Relaxed surfaces of ScMn6Ge6 (P6/mmm)

Miller indices refer to the conventional cell with roughly a = 5.2 Å, c = 8.1 Å. A slab's termination, or an adsorbate's site, needn't be the most stable one. Unless it was free, the lattice is the bulk crystal's, which may come from another functional.

A (10-10) slab (24 Ge, 24 Mn and 4 Sc atoms), relaxed in RPBE with the first 26 atoms held:
52
Lattice="5.182 0 0 0 16.2853 0 0 0 22.3795" pbc="T T F"
Ge 2.591 0 6.219
Ge 2.591 8.143 6.219
Ge 2.591 4.071 6.292
Ge 2.591 12.214 6.292
Mn 1.361 2.029 7.004
Mn 3.821 2.029 7.004
Mn 1.361 6.113 7.004
Mn 3.821 6.113 7.004
Mn 1.361 10.172 7.004
Mn 3.821 10.172 7.004
Mn 1.361 14.256 7.004
Mn 3.821 14.256 7.004
Ge 0 0 7.496
Ge 0 8.143 7.496
Ge 0 4.071 7.59
Ge 0 12.214 7.59
Sc 2.591 0 9.192
Mn 0 2.031 9.192
Ge 2.591 2.762 9.192
Ge 2.591 5.38 9.192
Mn 0 6.112 9.192
Sc 2.591 8.143 9.192
Mn 0 10.174 9.192
Ge 2.591 10.905 9.192
Ge 2.591 13.523 9.192
Mn 0 14.254 9.192
Ge 0 0 10.603
Ge 0 8.143 10.603
Ge 0 4.071 10.728
Ge 0 12.214 10.728
Mn 1.3 2.014 11.391
Mn 3.882 2.014 11.391
Mn 1.3 6.129 11.391
Mn 3.882 6.129 11.391
Mn 1.3 10.156 11.391
Mn 3.882 10.156 11.391
Mn 1.3 14.272 11.391
Mn 3.882 14.272 11.391
Ge 2.591 0 12.24
Ge 2.591 4.071 12.175
Ge 2.591 8.143 12.24
Ge 2.591 12.214 12.175
Sc 0 0 13.452
Sc 0 8.143 13.452
Ge 0 2.752 13.612
Ge 0 5.391 13.612
Ge 0 10.894 13.612
Ge 0 13.534 13.612
Mn 2.591 2.045 13.724
Mn 2.591 6.098 13.724
Mn 2.591 10.187 13.724
Mn 2.591 14.241 13.724

A (10-10) slab (24 Ge, 24 Mn and 4 Sc atoms), relaxed in RPBE with the first 26 atoms held:
52
Lattice="5.182 0 0 0 16.2853 0 0 0 22.3795" pbc="T T F"
Mn 2.591 2.042 6.12
Mn 2.591 6.1 6.12
Mn 2.591 10.185 6.12
Mn 2.591 14.243 6.12
Ge 0 2.755 6.232
Ge 0 5.388 6.232
Ge 0 10.897 6.232
Ge 0 13.531 6.232
Sc 0 0 6.367
Sc 0 8.143 6.367
Ge 2.591 0 7.617
Ge 2.591 8.143 7.617
Ge 2.591 4.071 7.677
Ge 2.591 12.214 7.677
Mn 1.295 2.031 8.444
Mn 3.886 2.031 8.444
Mn 1.295 6.112 8.444
Mn 3.886 6.112 8.444
Mn 1.295 10.174 8.444
Mn 3.886 10.174 8.444
Mn 1.295 14.254 8.444
Mn 3.886 14.254 8.444
Ge 0 0 9.192
Ge 0 4.071 9.192
Ge 0 8.143 9.192
Ge 0 12.214 9.192
Sc 2.591 0 10.599
Ge 2.591 2.777 10.6
Ge 2.591 5.366 10.6
Sc 2.591 8.143 10.599
Ge 2.591 10.92 10.6
Ge 2.591 13.508 10.6
Mn 0 2.036 10.688
Mn 0 6.107 10.688
Mn 0 10.179 10.688
Mn 0 14.249 10.688
Ge 0 4.071 12.278
Ge 0 12.214 12.278
Ge 0 0 12.356
Ge 0 8.143 12.356
Mn 1.366 2.031 12.833
Mn 3.816 2.031 12.833
Mn 1.366 6.112 12.833
Mn 3.816 6.112 12.833
Mn 1.366 10.173 12.833
Mn 3.816 10.173 12.833
Mn 1.366 14.255 12.833
Mn 3.816 14.255 12.833
Ge 2.591 4.071 13.534
Ge 2.591 12.214 13.534
Ge 2.591 0 13.599
Ge 2.591 8.143 13.599

A (10-10) slab with H added as an adsorbate (48 Ge, 1 H, 48 Mn and 8 Sc atoms, net moment 0.5 μB), relaxed in RPBE with the first 52 atoms held:
105
Lattice="10.3639 0 0 0 16.2853 0 0 0 22.3795" pbc="T T F"
Mn 2.591 2.042 6.12
Mn 7.773 2.042 6.12
Mn 2.591 6.1 6.12
Mn 7.773 6.1 6.12
Mn 2.591 10.185 6.12
Mn 7.773 10.185 6.12
Mn 2.591 14.243 6.12
Mn 7.773 14.243 6.12
Ge 0 2.755 6.232
Ge 5.182 2.755 6.232
Ge 0 5.388 6.232
Ge 5.182 5.388 6.232
Ge 0 10.897 6.232
Ge 5.182 10.897 6.232
Ge 0 13.531 6.232
Ge 5.182 13.531 6.232
Sc 0 0 6.367
Sc 5.182 0 6.367
Sc 0 8.143 6.367
Sc 5.182 8.143 6.367
Ge 2.591 0 7.617
Ge 7.773 0 7.617
Ge 2.591 8.143 7.617
Ge 7.773 8.143 7.617
Ge 2.591 4.071 7.677
Ge 7.773 4.071 7.677
Ge 2.591 12.214 7.677
Ge 7.773 12.214 7.677
Mn 1.295 2.031 8.444
Mn 3.886 2.031 8.444
Mn 6.477 2.031 8.444
Mn 9.068 2.031 8.444
Mn 1.295 6.112 8.444
Mn 3.886 6.112 8.444
Mn 6.477 6.112 8.444
Mn 9.068 6.112 8.444
Mn 1.295 10.174 8.444
Mn 3.886 10.174 8.444
Mn 6.477 10.174 8.444
Mn 9.068 10.174 8.444
Mn 1.295 14.254 8.444
Mn 3.886 14.254 8.444
Mn 6.477 14.254 8.444
Mn 9.068 14.254 8.444
Ge 0 0 9.192
Ge 5.182 0 9.192
Ge 0 4.071 9.192
Ge 5.182 4.071 9.192
Ge 0 8.143 9.192
Ge 5.182 8.143 9.192
Ge 0 12.214 9.192
Ge 5.182 12.214 9.192
Sc 2.591 0.002 10.6
Sc 7.773 0.002 10.6
Ge 2.591 2.778 10.6
Ge 7.773 2.778 10.6
Ge 2.59 5.366 10.599
Ge 7.774 5.366 10.599
Sc 2.598 8.144 10.598
Sc 7.766 8.144 10.598
Ge 2.578 10.916 10.615
Ge 7.786 10.916 10.615
Ge 2.588 13.511 10.602
Ge 7.776 13.511 10.602
Mn 0 2.038 10.689
Mn 5.182 2.037 10.692
Mn 0 6.095 10.68
Mn 5.182 6.11 10.693
Mn 0 10.174 10.687
Mn 5.182 10.179 10.697
Mn 5.182 14.25 10.692
Mn 0 14.267 10.679
Ge 0 12.227 12.201
Ge 0 4.07 12.278
Ge 5.182 4.077 12.282
Ge 0 8.123 12.282
Ge 5.182 12.207 12.286
Ge 0 0.008 12.353
Ge 5.182 8.152 12.379
Ge 5.182 16.282 12.363
Mn 1.368 2.034 12.833
Mn 3.815 2.032 12.833
Mn 6.549 2.032 12.833
Mn 8.996 2.034 12.833
Mn 1.367 6.114 12.824
Mn 3.81 6.122 12.831
Mn 6.554 6.122 12.831
Mn 8.997 6.114 12.824
Mn 3.799 10.176 12.833
Mn 6.565 10.176 12.833
Mn 3.81 14.247 12.835
Mn 6.554 14.247 12.835
Mn 1.364 14.265 12.828
Mn 9 14.265 12.828
Mn 1.317 10.173 12.858
Mn 9.047 10.173 12.858
Ge 2.591 4.075 13.533
Ge 7.773 4.075 13.533
Ge 2.547 12.203 13.526
Ge 7.817 12.203 13.526
Ge 2.594 0.003 13.6
Ge 7.77 0.003 13.6
Ge 2.57 8.153 13.592
Ge 7.794 8.153 13.592
H 0 10.224 13.988

A (10-10) slab (48 Ge, 48 Mn and 8 Sc atoms), relaxed in RPBE with the first 52 atoms held:
104
Lattice="10.3639 0 0 0 16.2853 0 0 0 22.3795" pbc="T T F"
Mn 2.591 2.042 6.12
Mn 7.773 2.042 6.12
Mn 2.591 6.1 6.12
Mn 7.773 6.1 6.12
Mn 2.591 10.185 6.12
Mn 7.773 10.185 6.12
Mn 2.591 14.243 6.12
Mn 7.773 14.243 6.12
Ge 0 2.755 6.232
Ge 5.182 2.755 6.232
Ge 0 5.388 6.232
Ge 5.182 5.388 6.232
Ge 0 10.897 6.232
Ge 5.182 10.897 6.232
Ge 0 13.531 6.232
Ge 5.182 13.531 6.232
Sc 0 0 6.367
Sc 5.182 0 6.367
Sc 0 8.143 6.367
Sc 5.182 8.143 6.367
Ge 2.591 0 7.617
Ge 7.773 0 7.617
Ge 2.591 8.143 7.617
Ge 7.773 8.143 7.617
Ge 2.591 4.071 7.677
Ge 7.773 4.071 7.677
Ge 2.591 12.214 7.677
Ge 7.773 12.214 7.677
Mn 1.295 2.031 8.444
Mn 3.886 2.031 8.444
Mn 6.477 2.031 8.444
Mn 9.068 2.031 8.444
Mn 1.295 6.112 8.444
Mn 3.886 6.112 8.444
Mn 6.477 6.112 8.444
Mn 9.068 6.112 8.444
Mn 1.295 10.174 8.444
Mn 3.886 10.174 8.444
Mn 6.477 10.174 8.444
Mn 9.068 10.174 8.444
Mn 1.295 14.254 8.444
Mn 3.886 14.254 8.444
Mn 6.477 14.254 8.444
Mn 9.068 14.254 8.444
Ge 0 0 9.192
Ge 5.182 0 9.192
Ge 0 4.071 9.192
Ge 5.182 4.071 9.192
Ge 0 8.143 9.192
Ge 5.182 8.143 9.192
Ge 0 12.214 9.192
Ge 5.182 12.214 9.192
Sc 2.591 -0.001 10.601
Sc 7.773 -0.001 10.601
Ge 2.591 2.777 10.601
Ge 7.773 2.777 10.601
Ge 2.591 5.365 10.6
Ge 7.773 5.365 10.6
Sc 2.592 8.143 10.599
Sc 7.772 8.143 10.599
Ge 2.592 10.92 10.599
Ge 7.772 10.92 10.599
Ge 2.591 13.508 10.6
Ge 7.772 13.508 10.6
Mn 0 2.036 10.689
Mn 5.182 2.036 10.689
Mn 0 6.107 10.689
Mn 5.182 6.107 10.689
Mn 0 10.178 10.69
Mn 5.182 10.179 10.689
Mn 5.182 14.249 10.689
Mn 0 14.25 10.689
Ge 0 4.071 12.276
Ge 5.182 4.071 12.274
Ge 0 12.214 12.271
Ge 5.182 12.213 12.276
Ge 0 0 12.359
Ge 5.182 0 12.358
Ge 0 8.142 12.355
Ge 5.182 8.143 12.359
Mn 1.367 2.03 12.833
Mn 3.815 2.03 12.833
Mn 6.549 2.03 12.833
Mn 8.997 2.03 12.833
Mn 1.368 6.111 12.834
Mn 3.815 6.112 12.833
Mn 6.549 6.112 12.833
Mn 8.996 6.111 12.834
Mn 1.367 10.173 12.833
Mn 3.814 10.173 12.834
Mn 6.55 10.173 12.834
Mn 8.997 10.173 12.833
Mn 1.367 14.254 12.834
Mn 3.815 14.254 12.833
Mn 6.549 14.254 12.833
Mn 8.997 14.254 12.834
Ge 2.591 4.071 13.536
Ge 7.773 4.071 13.536
Ge 2.59 12.214 13.536
Ge 7.774 12.214 13.536
Ge 2.591 -0.001 13.6
Ge 7.773 -0.001 13.6
Ge 2.591 8.142 13.6
Ge 7.773 8.142 13.6

A (10-10) slab with N added as an adsorbate (48 Ge, 48 Mn, 1 N and 8 Sc atoms), relaxed in RPBE with the first 52 atoms held:
105
Lattice="10.3639 0 0 0 16.2853 0 0 0 22.3795" pbc="T T F"
Ge 2.591 0 6.219
Ge 7.773 0 6.219
Ge 2.591 8.143 6.219
Ge 7.773 8.143 6.219
Ge 2.591 4.071 6.292
Ge 7.773 4.071 6.292
Ge 2.591 12.214 6.292
Ge 7.773 12.214 6.292
Mn 1.361 2.029 7.004
Mn 3.821 2.029 7.004
Mn 6.543 2.029 7.004
Mn 9.003 2.029 7.004
Mn 1.361 6.113 7.004
Mn 3.821 6.113 7.004
Mn 6.543 6.113 7.004
Mn 9.003 6.113 7.004
Mn 1.361 10.172 7.004
Mn 3.821 10.172 7.004
Mn 6.543 10.172 7.004
Mn 9.003 10.172 7.004
Mn 1.361 14.256 7.004
Mn 3.821 14.256 7.004
Mn 6.543 14.256 7.004
Mn 9.003 14.256 7.004
Ge 0 0 7.496
Ge 5.182 0 7.496
Ge 0 8.143 7.496
Ge 5.182 8.143 7.496
Ge 0 4.071 7.59
Ge 5.182 4.071 7.59
Ge 0 12.214 7.59
Ge 5.182 12.214 7.59
Sc 2.591 0 9.192
Sc 7.773 0 9.192
Mn 0 2.031 9.192
Mn 5.182 2.031 9.192
Ge 2.591 2.762 9.192
Ge 7.773 2.762 9.192
Ge 2.591 5.38 9.192
Ge 7.773 5.38 9.192
Mn 0 6.112 9.192
Mn 5.182 6.112 9.192
Sc 2.591 8.143 9.192
Sc 7.773 8.143 9.192
Mn 0 10.174 9.192
Mn 5.182 10.174 9.192
Ge 2.591 10.905 9.192
Ge 7.773 10.905 9.192
Ge 2.591 13.523 9.192
Ge 7.773 13.523 9.192
Mn 0 14.254 9.192
Mn 5.182 14.254 9.192
Ge 0.009 8.142 10.609
Ge 5.173 8.142 10.609
Ge 5.218 0 10.654
Ge 10.328 0 10.654
Ge 5.184 4.076 10.728
Ge 10.362 4.076 10.728
Ge 5.183 12.209 10.728
Ge 10.363 12.209 10.728
Mn 1.296 2.027 11.391
Mn 3.886 2.027 11.391
Mn 6.487 2.023 11.407
Mn 9.059 2.023 11.407
Mn 1.306 6.12 11.395
Mn 3.876 6.12 11.395
Mn 6.48 6.134 11.395
Mn 9.066 6.134 11.395
Mn 1.306 10.165 11.394
Mn 3.876 10.165 11.394
Mn 6.48 10.15 11.394
Mn 9.066 10.15 11.394
Mn 1.296 14.259 11.391
Mn 3.886 14.259 11.391
Mn 6.486 14.262 11.408
Mn 9.059 14.262 11.408
Ge 2.591 0 11.93
Ge 2.591 4.047 12.233
Ge 7.773 4.083 12.192
Ge 2.591 8.142 12.219
Ge 2.591 12.238 12.237
Ge 7.773 12.201 12.193
Ge 7.773 0 12.325
Ge 7.773 8.142 12.251
Sc 0.008 8.142 13.457
Sc 5.174 8.142 13.457
Sc 0.298 -0.001 13.591
Sc 4.884 -0.001 13.591
Ge 0.01 2.752 13.59
Ge 5.172 2.752 13.59
Ge 0.005 5.391 13.617
Ge 5.177 5.391 13.617
Ge 0.005 10.892 13.617
Ge 5.177 10.892 13.617
Ge 0.01 13.532 13.591
Ge 5.172 13.532 13.591
Mn 2.591 1.883 13.695
Mn 7.773 2.076 13.748
Mn 2.591 6.128 13.734
Mn 7.773 6.097 13.738
Mn 2.591 10.155 13.733
Mn 7.773 10.188 13.737
Mn 7.773 14.208 13.748
Mn 2.591 14.401 13.694
N 2.59 -0.001 14.133

A (10-10) slab (48 Ge, 48 Mn and 8 Sc atoms), relaxed in RPBE with the first 52 atoms held:
104
Lattice="10.3639 0 0 0 16.2853 0 0 0 22.3795" pbc="T T F"
Ge 2.591 0 6.219
Ge 7.773 0 6.219
Ge 2.591 8.143 6.219
Ge 7.773 8.143 6.219
Ge 2.591 4.071 6.292
Ge 7.773 4.071 6.292
Ge 2.591 12.214 6.292
Ge 7.773 12.214 6.292
Mn 1.361 2.029 7.004
Mn 3.821 2.029 7.004
Mn 6.543 2.029 7.004
Mn 9.003 2.029 7.004
Mn 1.361 6.113 7.004
Mn 3.821 6.113 7.004
Mn 6.543 6.113 7.004
Mn 9.003 6.113 7.004
Mn 1.361 10.172 7.004
Mn 3.821 10.172 7.004
Mn 6.543 10.172 7.004
Mn 9.003 10.172 7.004
Mn 1.361 14.256 7.004
Mn 3.821 14.256 7.004
Mn 6.543 14.256 7.004
Mn 9.003 14.256 7.004
Ge 0 0 7.496
Ge 5.182 0 7.496
Ge 0 8.143 7.496
Ge 5.182 8.143 7.496
Ge 0 4.071 7.59
Ge 5.182 4.071 7.59
Ge 0 12.214 7.59
Ge 5.182 12.214 7.59
Sc 2.591 0 9.192
Sc 7.773 0 9.192
Mn 0 2.031 9.192
Mn 5.182 2.031 9.192
Ge 2.591 2.762 9.192
Ge 7.773 2.762 9.192
Ge 2.591 5.38 9.192
Ge 7.773 5.38 9.192
Mn 0 6.112 9.192
Mn 5.182 6.112 9.192
Sc 2.591 8.143 9.192
Sc 7.773 8.143 9.192
Mn 0 10.174 9.192
Mn 5.182 10.174 9.192
Ge 2.591 10.905 9.192
Ge 7.773 10.905 9.192
Ge 2.591 13.523 9.192
Ge 7.773 13.523 9.192
Mn 0 14.254 9.192
Mn 5.182 14.254 9.192
Ge 0 0 10.603
Ge 5.182 0 10.603
Ge 0.001 8.143 10.603
Ge 5.181 8.143 10.603
Ge 0 4.071 10.732
Ge 5.182 4.071 10.732
Ge 0 12.214 10.732
Ge 5.182 12.214 10.732
Mn 1.301 2.013 11.392
Mn 3.881 2.013 11.392
Mn 6.482 2.014 11.392
Mn 9.063 2.014 11.392
Mn 1.301 6.129 11.391
Mn 3.881 6.129 11.391
Mn 6.482 6.129 11.391
Mn 9.063 6.129 11.391
Mn 1.301 10.156 11.391
Mn 3.881 10.156 11.391
Mn 6.483 10.156 11.391
Mn 9.063 10.156 11.391
Mn 1.301 14.272 11.392
Mn 3.881 14.272 11.392
Mn 6.482 14.272 11.392
Mn 9.063 14.272 11.392
Ge 2.591 0 12.242
Ge 7.773 0 12.242
Ge 2.591 4.07 12.179
Ge 7.773 4.071 12.178
Ge 2.591 8.143 12.243
Ge 7.773 8.143 12.243
Ge 2.591 12.215 12.18
Ge 7.773 12.214 12.178
Sc 0 0 13.451
Sc 5.182 0 13.451
Sc 0 8.143 13.451
Sc 5.182 8.143 13.451
Ge 0 2.751 13.613
Ge 5.182 2.751 13.613
Ge 0 5.392 13.612
Ge 5.182 5.392 13.612
Ge 0 10.893 13.612
Ge 5.182 10.893 13.612
Ge 0 13.534 13.613
Ge 5.182 13.534 13.613
Mn 2.591 2.043 13.726
Mn 7.773 2.045 13.724
Mn 2.591 6.097 13.724
Mn 7.773 6.097 13.724
Mn 2.591 10.189 13.724
Mn 7.773 10.188 13.724
Mn 2.591 14.243 13.726
Mn 7.773 14.24 13.724
